Relaxed crystal structures

La2Be2O4Te (C222), relaxed in PBE:
{"group": "C222", "cell": {"a": 3.931, "b": 17.78, "c": 3.998}, "sites": [["Te", "2a", 0, 0, 0], ["La", "4h", 0, 0.6198, 0.5], ["O", "4h", 0, 0.1964, 0.5], ["O", "4g", 0, 0.6946, 0], ["Be", "4k", 0.25, 0.25, 0.7856]]}

La2HfO4Te (P4/mmm), relaxed in PBE:
{"group": "P4/mmm", "cell": {"a": 3.878, "c": 9.396}, "sites": [["Hf", "1a", 0, 0, 0], ["Te", "1b", 0, 0, 0.5], ["La", "2h", 0.5, 0.5, 0.2714], ["O", "4i", 0, 0.5, 0.1316]]}

La2YAuO4 (P4/mmm), relaxed in PBE:
{"group": "P4/mmm", "cell": {"a": 4.023, "c": 9.476}, "sites": [["Y", "1a", 0, 0, 0], ["Au", "1b", 0, 0, 0.5], ["La", "2h", 0.5, 0.5, 0.2584], ["O", "4i", 0, 0.5, 0.1446]]}

LaYbO2 (R-3m), relaxed in PBE:
{"group": "R-3m", "cell": {"a": 3.489, "c": 17.6}, "sites": [["La", "3a", 0, 0, 0], ["Yb", "3b", 0, 0, 0.5], ["O", "6c", 0, 0, 0.2397]]}

La3Al2Si2O5 (Cmmm), relaxed in PBE:
{"group": "Cmmm", "cell": {"a": 3.887, "b": 22.447, "c": 3.932}, "sites": [["La", "2a", 0, 0, 0], ["La", "4i", 0, 0.1688, 0], ["Al", "4j", 0, 0.582, 0.5], ["Si", "4j", 0, 0.7205, 0.5], ["O", "2c", 0.5, 0, 0.5], ["O", "4j", 0, 0.0832, 0.5], ["O", "4i", 0, 0.5833, 0]]}
